Relaxed structures from a DFT study of the aqueous equilibrium [Ce(H2O)8]³⁺ + C2H4O7P2⁴⁻ ⇌ [Ce(C2H5O7P2)(OH)(H2O)5]⁻ + 2 H2O; ligand, in any protonation state: 1-hydroxyethane-1,1-diphosphonate

They can include metastable forms and fragments. Learned potentials proposed many of the starting structures.

A dissolved species (2 C, 1 Ce, 12 H, 11 O and 2 P atoms, charge -1, doublet), relaxed in B3LYP-D4 in a continuum of water:
28
pbc="F F F"
Ce -0.593 1.185 -1.357
O 0.546 1.347 0.74
P 0.944 0.481 1.935
O 2.275 -0.344 1.568
O 1.18 1.221 3.215
C -0.348 -0.838 2.104
C -0.072 -1.703 3.329
O -1.616 -0.183 2.309
P -0.452 -1.86 0.538
O -1.201 -0.917 -0.44
O -1.21 -3.134 0.821
O 1.002 -2.075 0.069
H -0.034 -1.085 4.239
H 0.887 -2.23 3.229
H -0.868 -2.453 3.446
O 1.099 2.646 -2.688
O 1.451 -0.398 -1.968
O -2.286 2.564 -0.986
O -1.422 0.316 -3.684
H 2.015 -1.074 0.926
H -1.909 0.174 1.454
H 1.673 2.18 -3.317
H 0.747 3.405 -3.179
H 2.312 0.025 -1.829
H 1.373 -1.084 -1.246
H -3.028 3.128 -0.741
H -1.658 0.988 -4.343
H -0.809 -0.282 -4.141

A dissolved species (2 C, 1 Ce, 16 H, 13 O and 2 P atoms, charge -1, doublet), relaxed in B3LYP-D4 in a continuum of water:
34
pbc="F F F"
Ce 1.02 1.463 0.403
O 0.502 -1.214 0.791
P -0.82 -1.898 0.504
O -0.66 -3.483 0.8
O -2.003 -1.464 1.32
C -1.206 -1.774 -1.306
C -0.255 -2.665 -2.109
O -2.536 -2.293 -1.504
P -1.132 -0.024 -1.986
O 0.288 0.489 -1.646
O -2.184 0.816 -1.242
O -1.386 -0.128 -3.474
H -0.366 -3.718 -1.81
H -0.479 -2.585 -3.182
H 0.789 -2.364 -1.949
O 0.587 3.45 2.089
O -0.637 3.161 -0.845
O 2.756 2.827 -0.059
O 2.884 -0.371 -0.074
O 1.364 0.365 2.81
O -1.523 1.264 1.337
H 1.102 -0.503 2.436
H 3.437 2.615 -0.713
H 3.597 -0.413 0.581
H 1.368 3.769 2.568
H -1.911 1.19 0.425
H -1.337 2.516 -1.1
H -3.164 -1.729 -1.026
H 0.176 -3.87 0.49
H 2.286 0.261 3.092
H 2.247 -1.072 0.183
H -1.667 0.349 1.661
H -1.068 3.784 -0.24
H -0.068 3.248 2.775

A dissolved species (2 C, 1 Ce, 10 H, 10 O and 2 P atoms, charge -1, doublet), relaxed in B3LYP-D4 in a continuum of water:
25
pbc="F F F"
Ce -1.048 -1.305 1.113
O -1.219 1.069 0.589
P -0.125 2.004 0.075
O 1.159 1.846 1.04
O -0.463 3.455 -0.03
C 0.445 1.279 -1.523
C -0.621 1.461 -2.608
O 1.655 1.968 -1.889
P 0.851 -0.527 -1.258
O -0.495 -1.288 -1.251
O 1.384 -0.628 0.193
O 1.82 -0.912 -2.345
H -0.305 0.96 -3.537
H -1.587 1.038 -2.3
H -0.759 2.532 -2.822
O -0.006 -0.145 3.197
O 0.312 -3.439 1.629
O -3.107 -2.067 1.325
H 1.488 0.907 0.915
H 2.141 1.39 -2.502
H 0.706 -0.63 3.645
H 0.405 0.681 2.885
H 1.277 -3.334 1.624
H 0.11 -3.947 2.431
H -4.018 -2.368 1.406

A dissolved species (2 C, 1 Ce, 14 H, 12 O and 2 P atoms, charge -1, doublet), relaxed in B3LYP-D4 in a continuum of water:
31
pbc="F F F"
Ce -1.816 -0.507 -0.456
O 4.05 1.389 -1.383
P 2.663 0.918 -1.061
O 1.626 1.977 -1.707
O 2.294 -0.486 -1.491
C 2.316 1.102 0.753
C 3.213 0.173 1.569
O 2.644 2.45 1.147
P 0.522 0.781 1.142
O 0.223 -0.724 1.019
O -0.313 1.453 0.007
O 0.205 1.35 2.509
H 3.042 -0.877 1.296
H 4.271 0.415 1.389
H 3.007 0.292 2.644
O -4.215 -1.341 0.225
O -2.923 0.778 -1.924
O -0.139 -1.004 -2.298
O -2.465 0.349 1.994
O -1.77 -3.134 -0.567
H 0.741 1.877 -1.248
H 2.13 3.082 0.621
H -4.7 -1.808 -0.473
H -4.259 -1.927 0.997
H -2.608 1.475 -2.515
H -0.147 -1.909 -2.643
H 0.808 -0.825 -2.004
H -1.686 0.792 2.4
H -3.174 1.011 2.004
H -2.54 -3.597 -0.933
H -1.001 -3.524 -1.013

A dissolved species (2 C, 1 Ce, 12 H, 11 O and 2 P atoms, charge -1, doublet), relaxed in B3LYP-D4 in a continuum of water:
28
pbc="F F F"
Ce 1.572 -0.861 1.355
O -0.294 -1.243 -0.313
P -1.573 -0.427 -0.284
O -2.25 -0.301 1.056
O -2.662 -1.125 -1.259
C -1.28 1.216 -1.069
C -2.499 2.116 -0.878
O -1.106 0.96 -2.481
P 0.314 2.008 -0.445
O 0.69 1.285 0.872
O 1.312 1.655 -1.561
O 0.09 3.488 -0.248
H -2.649 2.353 0.184
H -2.356 3.058 -1.427
H -3.41 1.625 -1.256
O 3.142 -0.483 2.871
O 1.886 -3.348 0.655
O -0.468 -0.904 2.948
O 2.838 -0.324 -0.812
H -2.35 -1.212 -2.176
H -0.14 1.016 -2.636
H 3.811 -0.233 3.518
H 2.795 -3.656 0.507
H 1.4 -3.593 -0.149
H -1.23 -0.709 2.333
H -0.665 -1.762 3.355
H 2.289 0.436 -1.193
H 2.791 -1.038 -1.465

A dissolved species (2 C, 1 Ce, 14 H, 12 O and 2 P atoms, charge -1, doublet), relaxed in B3LYP-D4 in a continuum of water:
31
pbc="F F F"
Ce 1.34 -0.922 0.941
O -0.66 -0.93 -0.663
P -1.806 0.054 -0.509
O -2.398 0.175 0.87
O -3.024 -0.411 -1.469
C -1.314 1.69 -1.202
C -2.387 2.735 -0.904
O -1.227 1.507 -2.633
P 0.397 2.212 -0.6
O 0.723 1.343 0.639
O 1.293 1.819 -1.788
O 0.385 3.688 -0.283
H -2.469 2.917 0.176
H -2.13 3.683 -1.398
H -3.369 2.401 -1.275
O 2.797 -0.728 2.688
O 0.185 -3.274 0.531
O 3.447 -2.7 1.001
O -0.602 -0.719 2.637
O 2.631 -0.339 -1.192
H -2.768 -0.46 -2.407
H -0.269 1.447 -2.828
H 2.78 -0.312 3.559
H -0.553 -2.863 0.042
H -0.218 -3.703 1.302
H 3.18 -3.602 1.235
H 3.579 -2.236 1.858
H -1.364 -0.404 2.073
H -0.889 -1.56 3.025
H 2.153 0.489 -1.523
H 2.556 -0.997 -1.9

A dissolved species (2 C, 1 Ce, 10 H, 10 O and 2 P atoms, charge -1, doublet), relaxed in B3LYP-D4 in a continuum of water:
25
pbc="F F F"
Ce -0.56 1.958 0.536
O -1.527 -0.141 1.237
P -1.018 -1.528 0.836
O -0.437 -2.348 1.947
O -2.186 -2.351 0.122
C 0.205 -1.213 -0.526
C 1.009 -2.459 -0.873
O 1.074 -0.147 -0.058
P -0.66 -0.478 -2.023
O -1.001 0.963 -1.557
O 0.293 -0.496 -3.195
O -1.923 -1.324 -2.212
H 0.347 -3.258 -1.238
H 1.542 -2.834 0.015
H 1.745 -2.231 -1.658
O -2.086 3.523 0.925
O 1.53 3.029 -0.564
O 0.689 1.483 2.771
H -2.27 -2.015 -0.841
H 1.635 -0.472 0.666
H -2.966 3.906 0.829
H 2.03 3.702 -0.075
H 2.19 2.386 -0.866
H 0.747 0.53 2.949
H 1.598 1.813 2.853

A dissolved species (2 C, 1 Ce, 8 H, 9 O and 2 P atoms, charge -1, doublet), relaxed in B3LYP-D4 in a continuum of water:
22
pbc="F F F"
Ce -1.066 1.872 0.343
O 0.559 0.377 1.655
P -0.136 -0.95 1.237
O -1.534 -0.511 0.752
O -0.087 -2.065 2.246
C 0.79 -1.561 -0.269
C -0.115 -2.38 -1.195
O 1.903 -2.361 0.174
P 1.489 -0.11 -1.169
O 2.537 0.521 -0.121
O 2.234 -0.496 -2.404
O 0.331 0.876 -1.338
H 0.485 -2.824 -2.003
H -0.597 -3.195 -0.632
H -0.902 -1.758 -1.644
O 0.228 3.505 1.111
O -3.267 3.136 -0.188
H 1.605 -2.853 0.958
H 2.044 0.65 0.734
H 1.039 3.49 1.639
H -3.428 3.98 0.264
H -4.111 2.658 -0.15

A dissolved species (2 C, 1 Ce, 16 H, 13 O and 2 P atoms, charge -1, doublet), relaxed in B3LYP-D4 in a continuum of water:
34
pbc="F F F"
Ce -1.588 0.589 -0.701
O -0.461 -0.369 1.454
P 0.496 -1.596 1.452
O 0.815 -2.087 2.854
O -0.018 -2.659 0.489
C 2.16 -0.938 0.836
C 2.757 -1.814 -0.267
O 3.058 -0.914 1.966
P 2.007 0.804 0.248
O 1.027 0.815 -0.92
O 3.341 1.441 0.017
O 1.303 1.565 1.497
H 2.855 -2.851 0.087
H 3.758 -1.446 -0.545
H 2.125 -1.816 -1.165
O -2.296 -1.892 -0.557
O -0.335 -0.828 -2.569
O -1.118 2.848 0.543
O -0.6 2.241 -2.542
O -3.502 1.101 -1.663
O -3.004 0.424 1.548
H -0.821 3.175 -2.404
H -3.188 1.274 1.976
H 0.523 -0.51 -2.219
H -0.199 2.756 0.862
H -4.357 1.327 -2.044
H 2.571 -1.36 2.69
H -1.465 -2.284 -0.141
H -3.006 -2.038 0.086
H -1.106 3.617 -0.049
H -0.355 -1.776 -2.369
H 0.516 1 1.748
H 0.302 2.127 -2.181
H -2.194 0.077 1.982

A dissolved species (2 C, 1 Ce, 16 H, 13 O and 2 P atoms, charge -1, doublet), relaxed in B3LYP-D4 in a continuum of water:
34
pbc="F F F"
Ce 1.119 1.004 -0.236
O 0.768 -0.845 1.234
P -0.141 -2.084 1.098
O 0.159 -2.814 -0.232
O -0.115 -2.973 2.319
C -1.881 -1.4 0.904
C -2.929 -2.477 1.191
O -2.076 -0.28 1.8
P -2.115 -0.718 -0.802
O -1.024 0.315 -1.054
O -1.835 -2.007 -1.718
O -3.518 -0.254 -1.035
H -3.944 -2.09 1.015
H -2.776 -3.36 0.557
H -2.852 -2.796 2.242
O -0.467 1.944 1.6
O 2.58 3.264 0.438
O 1.635 -1.094 -1.686
O 2.207 2.185 -1.997
O -0.089 3.361 -1.472
O 3.535 0.317 0.517
H -1.096 1.187 1.706
H 0.73 3.097 -1.97
H 2.647 1.833 -2.782
H 2.573 -1.339 -1.665
H 2.011 4.041 0.549
H 4.257 0.636 -0.047
H -2.067 -0.606 2.714
H 3.661 -0.644 0.573
H -1.025 -2.474 -1.344
H 2.744 3.207 -0.533
H 1.155 -1.822 -1.198
H -1.006 2.69 1.297
H -0.827 2.997 -1.985

A dissolved species (2 C, 1 Ce, 14 H, 12 O and 2 P atoms, charge -1, doublet), relaxed in B3LYP-D4 in a continuum of water:
31
pbc="F F F"
Ce 1.365 1.14 -0.252
O 0.844 -0.81 1.05
P -0.192 -1.929 0.821
O 0.022 -2.568 -0.571
O -0.255 -2.918 1.96
C -1.855 -1.057 0.711
C -3.006 -2.045 0.911
O -1.934 -0.009 1.706
P -2.027 -0.197 -0.92
O -0.851 0.759 -1.078
O -1.86 -1.409 -1.958
O -3.384 0.409 -1.097
H -3.977 -1.542 0.787
H -2.947 -2.874 0.192
H -2.956 -2.469 1.925
O -0.139 2.066 1.651
O 2.554 3.587 0.27
O 1.745 -0.903 -1.818
O 2.02 2.393 -2.061
O 3.768 0.442 0.492
H -0.828 1.358 1.709
H 2.147 2.376 -3.018
H 1.137 -1.599 -1.439
H 1.933 4.279 0.544
H 4.499 0.728 -0.079
H -1.942 -0.413 2.589
H 3.887 -0.516 0.595
H -1.105 -1.991 -1.628
H 2.521 3.578 -0.715
H 1.432 -0.75 -2.723
H -0.619 2.882 1.444

A dissolved species (2 C, 1 Ce, 12 H, 11 O and 2 P atoms, charge -1, doublet), relaxed in B3LYP-D4 in a continuum of water:
28
pbc="F F F"
Ce -0.952 -1.136 1.185
O 0.376 0.868 1.24
P 1.635 1.259 0.436
O 2.154 2.639 0.757
O 2.696 0.14 0.552
C 1.077 1.251 -1.351
C -0.216 2.05 -1.531
O 2.15 1.85 -2.105
P 0.853 -0.481 -1.961
O -0.203 -1.16 -1.093
O 2.281 -1.161 -1.678
O 0.601 -0.502 -3.437
H -1.057 1.571 -1.011
H -0.469 2.124 -2.601
H -0.093 3.068 -1.133
O -1.63 -3.196 1.699
O -2.09 -0.074 3.273
O -3.048 -0.108 0.035
O 1.443 -1.895 1.746
H 1.903 1.846 -3.045
H 2.621 -0.812 -0.795
H -1.717 -4.108 1.997
H -2.969 -0.391 3.535
H -2.157 0.895 3.273
H -3.01 -0.138 -0.934
H -3.914 -0.477 0.269
H 1.715 -2.733 1.343
H 2.019 -1.188 1.332

A dissolved species (2 C, 1 Ce, 10 H, 10 O and 2 P atoms, charge -1, doublet), relaxed in B3LYP-D4 in a continuum of water:
25
pbc="F F F"
Ce -1.425 0.259 -2.071
O 0.077 1.621 0.969
P 1.231 1.231 0.019
O 0.686 1.117 -1.429
O 2.463 2.092 0.12
C 1.669 -0.514 0.528
C 2.341 -0.521 1.904
O 2.563 -1.018 -0.48
P 0.153 -1.584 0.537
O -0.431 -1.584 -0.875
O -0.87 -0.769 1.49
O 0.416 -2.931 1.129
H 2.64 -1.545 2.175
H 3.238 0.114 1.888
H 1.661 -0.145 2.681
O -1.809 -0.08 -4.244
O -1.951 2.361 -0.627
O -3.177 -0.562 -0.319
H 2.966 -1.841 -0.159
H -0.671 0.22 1.411
H -1.218 0.164 -4.971
H -2.807 2.314 -0.175
H -1.259 2.215 0.079
H -3.86 0.077 -0.063
H -2.627 -0.691 0.481

A dissolved species (2 C, 1 Ce, 12 H, 11 O and 2 P atoms, charge -1, doublet), relaxed in B3LYP-D4 in a continuum of water:
28
pbc="F F F"
Ce 0.625 1.018 1.255
O 1.105 0.148 -0.937
P 0.458 -0.71 -2.021
O 1.392 -1.321 -3.018
O -0.626 0.173 -2.813
C -0.57 -1.97 -1.153
C 0.319 -2.904 -0.325
O -1.253 -2.712 -2.185
P -1.866 -1.144 -0.089
O -1.115 -0.601 1.147
O -2.426 0.031 -0.92
O -2.885 -2.214 0.229
H 0.909 -2.346 0.414
H -0.301 -3.638 0.211
H 1.01 -3.451 -0.986
O 1.966 -0.044 2.657
O -1.409 2.272 0.133
O 0.195 2.888 3.014
O 2.191 2.862 0.262
H 0.924 3.129 3.608
H -1.158 2.879 -0.58
H 2.8 3.317 0.866
H 2.444 -0.58 3.299
H -1.991 -3.183 -1.76
H -1.429 0.287 -2.215
H 2.739 2.58 -0.489
H -0.179 3.73 2.71
H -1.871 1.505 -0.314

A dissolved species (2 C, 1 Ce, 10 H, 10 O and 2 P atoms, charge -1, doublet), relaxed in B3LYP-D4 in a continuum of water:
25
pbc="F F F"
Ce 0.2 -0.264 2.075
O 1.477 0.316 -0.008
P 1.061 -0.033 -1.432
O 2.015 0.329 -2.526
O 0.791 -1.627 -1.51
C -0.622 0.703 -1.696
C -1.174 0.336 -3.068
O -0.482 2.137 -1.644
P -1.749 0.18 -0.296
O -1.375 1.161 0.846
O -3.185 0.206 -0.733
O -1.216 -1.199 0.186
H -0.484 0.662 -3.861
H -2.147 0.825 -3.224
H -1.315 -0.75 -3.157
O -0.872 -0.696 3.959
O 1.536 1.822 2.806
O 1.385 -2.515 1.556
H 0.03 -1.816 -0.899
H -0.462 2.392 -0.705
H -1.403 -0.889 4.74
H 2.258 2.1 2.22
H 1.897 1.872 3.706
H 2.198 -2.718 2.045
H 1.637 -2.534 0.617

A dissolved species (2 C, 1 Ce, 16 H, 13 O and 2 P atoms, charge -1, doublet), relaxed in B3LYP-D4 in a continuum of water:
34
pbc="F F F"
Ce -1.566 0.557 -0.676
O -0.437 -0.403 1.531
P 0.542 -1.611 1.489
O 0.885 -2.133 2.873
O 0.041 -2.661 0.503
C 2.186 -0.907 0.872
C 2.808 -1.767 -0.232
O 3.083 -0.857 2.001
P 1.978 0.826 0.279
O 0.978 0.809 -0.87
O 3.292 1.496 0.023
O 1.277 1.574 1.539
H 2.924 -2.804 0.117
H 3.803 -1.376 -0.499
H 2.183 -1.774 -1.135
O -2.23 -1.932 -0.561
O -0.304 -0.837 -2.591
O -1.127 2.822 0.558
O -0.929 2.176 -2.652
O -3.609 1.118 -1.443
O -2.986 0.313 1.579
H -1.352 3.049 -2.621
H -3.182 1.15 2.026
H 0.544 -0.507 -2.23
H -0.216 2.738 0.901
H -3.815 1.562 -2.277
H 2.62 -1.337 2.719
H -1.395 -2.312 -0.138
H -2.943 -2.091 0.076
H -1.112 3.594 -0.03
H -0.312 -1.786 -2.391
H 0.51 0.988 1.805
H 0.02 2.349 -2.537
H -2.16 -0.026 1.994

A dissolved species with 12 outer waters (2 C, 1 Ce, 40 H, 25 O and 2 P atoms, charge -1, doublet), relaxed in B3LYP-D4 in a continuum of water:
70
pbc="F F F"
Ce 1.083 0.502 -0.583
O 0.482 -1.547 0.693
P -0.625 -2.584 0.412
O -0.536 -3.138 -1.016
O -0.681 -3.661 1.488
C -2.243 -1.634 0.486
C -3.432 -2.578 0.695
O -2.211 -0.651 1.538
P -2.418 -0.715 -1.102
O -1.136 0.036 -1.382
O -2.587 -1.896 -2.172
O -3.661 0.138 -1.13
H -4.38 -2.023 0.632
H -3.446 -3.381 -0.054
H -3.364 -3.04 1.69
O -0.381 1.348 1.398
O 2.288 2.561 0.588
O 1.284 -1.519 -2.228
O 2.65 1.17 -2.292
O -0.05 2.704 -1.765
O 3.409 -0.288 0.401
H -1.066 0.635 1.478
H 0.197 2.559 -2.711
H 3.078 2.001 -2.036
H 2.159 -1.932 -2.04
H 1.821 3.409 0.401
H 3.562 0.001 1.341
H -2.029 -1.12 2.391
H 4.07 0.199 -0.116
H -1.845 -2.544 -1.999
H 3.191 2.685 0.262
H 0.62 -2.165 -1.874
H -0.883 2.198 1.278
H -1.033 2.671 -1.72
O 0.984 1.93 -4.167
H 1.412 2.598 -4.722
H 1.697 1.615 -3.521
O 1.256 1.395 3.552
H 0.847 1.837 4.31
H 0.614 1.465 2.798
O 1.167 -1.4 3.355
H 1.223 -0.439 3.536
H 0.971 -1.452 2.387
O 4.554 -0.398 -3.18
H 3.839 0.238 -2.843
H 5.397 0.045 -3.003
O -2.057 -5.942 1.104
H -1.388 -6.641 1.088
H -1.54 -5.102 1.225
O -1.459 -2.212 3.702
H -1.301 -2.916 3.028
H -0.549 -1.842 3.795
O -6.183 -0.816 -1.543
H -5.272 -0.471 -1.378
H -6.771 -0.13 -1.195
O -2.82 2.731 -1.34
H -3.431 3.248 -1.885
H -3.201 1.817 -1.287
O 3.82 0.612 2.928
H 4.424 1.368 2.876
H 2.954 0.993 3.201
O -1.721 3.677 1.026
H -2.2 3.417 0.206
H -0.962 4.209 0.707
O 0.67 4.659 -0.108
H 0.945 5.514 -0.468
H 0.432 4.086 -0.884
O 3.82 -2.418 -1.491
H 3.733 -1.926 -0.652
H 4.212 -1.748 -2.106

A dissolved species with 12 outer waters (2 C, 1 Ce, 40 H, 25 O and 2 P atoms, charge -1, doublet), relaxed in B3LYP-D4 in a continuum of water:
70
pbc="F F F"
Ce 1.139 0.684 -0.153
O 0.802 -1.402 1.011
P -0.106 -2.605 0.688
O 0.135 -3.109 -0.75
O 0.012 -3.69 1.744
C -1.848 -1.923 0.68
C -2.874 -3.054 0.817
O -2.027 -0.963 1.735
P -2.123 -1.008 -0.905
O -1.026 0.031 -1.092
O -1.957 -2.151 -2.013
O -3.528 -0.478 -0.985
H -3.897 -2.658 0.729
H -2.729 -3.825 0.048
H -2.766 -3.528 1.803
O -0.549 1.367 1.659
O 2.113 2.852 1.022
O 1.893 -1.27 -1.754
O 2.014 1.94 -1.97
O 0.001 3.692 -1.954
O 3.501 0.189 0.717
H -1.124 0.567 1.717
H 0.787 3.069 -1.995
H 2.075 1.51 -2.835
H 2.709 -1.628 -1.342
H 1.656 3.691 0.78
H 4.066 0.824 0.226
H -1.78 -1.39 2.594
H 3.775 -0.721 0.447
H -1.127 -2.664 -1.786
H 2.993 2.922 0.6
H 1.222 -1.965 -1.536
H -1.102 2.064 1.225
H -0.701 3.207 -2.448
O 2.714 -4.436 1.225
H 1.837 -4.17 1.583
H 2.469 -4.891 0.387
O -1.468 5.642 1.597
H -1.948 6.409 1.25
H -0.6 5.648 1.127
O -1.814 1.916 -3.066
H -1.446 1.212 -2.488
H -2.662 2.126 -2.616
O -5.606 -1.998 -1.889
H -5.583 -1.914 -2.854
H -4.842 -1.456 -1.575
O -3.981 2.217 -1.277
H -3.334 2.637 -0.667
H -3.864 1.249 -1.125
O 1.641 -5.292 -1.207
H 2.212 -5.082 -1.961
H 1.064 -4.49 -1.09
O 4.294 2.407 -0.731
H 3.507 2.277 -1.346
H 4.992 2.839 -1.243
O 0.842 5.191 0.176
H 0.496 4.799 -0.661
H 1.462 5.886 -0.092
O -0.996 -2.297 3.936
H -0.665 -2.973 3.299
H -0.214 -1.708 4.033
O 1.316 -0.742 3.588
H 1.187 -0.994 2.637
H 2.109 -1.221 3.869
O -1.884 3.264 0.239
H -1.881 4.114 0.739
H -1.212 3.39 -0.464
O 3.925 -2.364 -0.122
H 3.501 -3.083 0.416
H 4.806 -2.692 -0.355

A dissolved species with 12 outer waters (2 C, 1 Ce, 36 H, 23 O and 2 P atoms, charge -1, doublet), relaxed in B3LYP-D4 in a continuum of water:
64
pbc="F F F"
Ce 2.531 1.149 0.87
O 2.316 -0.251 -1.104
P 1.326 -1.119 -1.858
O 1.909 -2.075 -2.852
O 0.274 -0.179 -2.644
C 0.276 -1.949 -0.588
C 1.115 -2.946 0.218
O -0.788 -2.635 -1.281
P -0.507 -0.683 0.532
O 0.606 -0.154 1.439
O -1.043 0.454 -0.374
O -1.608 -1.42 1.272
H 1.972 -2.451 0.694
H 0.498 -3.404 1.006
H 1.487 -3.743 -0.442
O 4.115 0.113 1.997
O 0.769 2.491 -0.592
O 1.488 2.701 2.706
O 3.801 3.373 0.426
H 1.001 3.412 2.223
H 1.03 2.55 -1.544
H 3.918 3.758 1.332
H 4.815 -0.372 2.446
H -1.438 -2.928 -0.618
H -0.356 0.22 -1.985
H 3.281 4.024 -0.069
H 0.783 2.26 3.24
H 0.03 1.832 -0.562
O 1.786 -6.394 -1.907
H 1.295 -5.678 -2.381
H 1.738 -7.16 -2.498
O -4.291 -3.297 -1.383
H -3.782 -2.845 -2.09
H -4.307 -2.626 -0.663
O -2.04 2.361 1.535
H -1.494 3.157 1.37
H -1.759 1.724 0.844
O -4.198 -1.203 0.492
H -4.135 -0.519 -0.206
H -3.263 -1.283 0.811
O -1.583 -1.096 4.006
H -1.6 -1.268 3.035
H -1.294 -0.16 4.059
O 0.431 -4.356 -3.167
H 1.056 -3.592 -3.19
H -0.214 -4.033 -2.507
O -0.045 4.347 1.135
H 0.274 3.844 0.342
H 0.013 5.288 0.915
O -2.68 -1.718 -3.153
H -1.9 -1.951 -2.608
H -2.989 -0.874 -2.756
O 3.898 4.008 3.076
H 3.758 4.926 3.354
H 3.019 3.574 3.169
O -0.777 1.629 3.857
H -1.135 2.177 4.572
H -1.303 1.875 3.05
O 1.466 2.334 -3.238
H 1.068 1.44 -3.264
H 0.943 2.861 -3.862
O -3.409 0.509 -1.615
H -3.621 1.419 -1.869
H -2.528 0.55 -1.152

A dissolved species with 12 outer waters (2 C, 1 Ce, 36 H, 23 O and 2 P atoms, charge -1, doublet), relaxed in B3LYP-D4 in a continuum of water:
64
pbc="F F F"
Ce 0.82 0.867 1.085
O 0.928 -0.47 -0.947
P -0.01 -1.175 -1.923
O 0.655 -2.094 -2.902
O -0.824 -0.063 -2.757
C -1.325 -2.031 -0.952
C -0.711 -3.137 -0.088
O -2.194 -2.587 -1.95
P -2.238 -0.789 0.104
O -1.247 -0.337 1.194
O -2.591 0.384 -0.831
O -3.456 -1.488 0.684
H 0.024 -2.732 0.62
H -1.5 -3.645 0.486
H -0.214 -3.881 -0.728
O 2.163 -0.418 2.365
O -1.011 2.462 -0.013
O 1.043 2.733 2.841
O 2.529 2.432 -0.092
H 1.935 3.125 2.708
H -0.544 2.914 -0.762
H 3.11 2.792 0.625
H 1.975 -1.328 2.666
H -3.117 -2.674 -1.628
H -1.544 0.317 -2.174
H 3.095 1.966 -0.736
H 0.375 3.43 2.628
H -1.664 1.822 -0.391
O 1.314 -3.08 3.213
H 1.3 -3.611 2.403
H 0.392 -2.722 3.295
O -4.713 0.016 -2.502
H -5.401 0.651 -2.255
H -3.96 0.198 -1.882
O 4.333 0.791 3.178
H 3.52 0.265 2.878
H 5.088 0.374 2.737
O -1.131 -1.913 3.455
H -1.882 -2.523 3.278
H -1.148 -1.31 2.674
O 3.059 0.665 -2.262
H 3.346 -0.078 -2.839
H 2.333 0.254 -1.737
O 3.705 3.211 2.206
H 4.045 2.355 2.592
H 4.367 3.89 2.402
O -3.356 -3.37 2.599
H -3.092 -4.203 2.182
H -3.404 -2.715 1.852
O 1.035 1.884 -3.775
H 0.323 1.255 -3.543
H 1.829 1.497 -3.336
O -1.092 4.255 2.058
H -0.948 5.14 1.691
H -1.196 3.664 1.273
O 0.642 3.727 -1.752
H 1.377 3.449 -1.165
H 0.747 3.142 -2.542
O 3.226 -1.695 -3.743
H 2.288 -1.86 -3.469
H 3.189 -1.581 -4.704
O -4.97 -2.526 -1.303
H -4.584 -2.193 -0.457
H -5.046 -1.699 -1.83
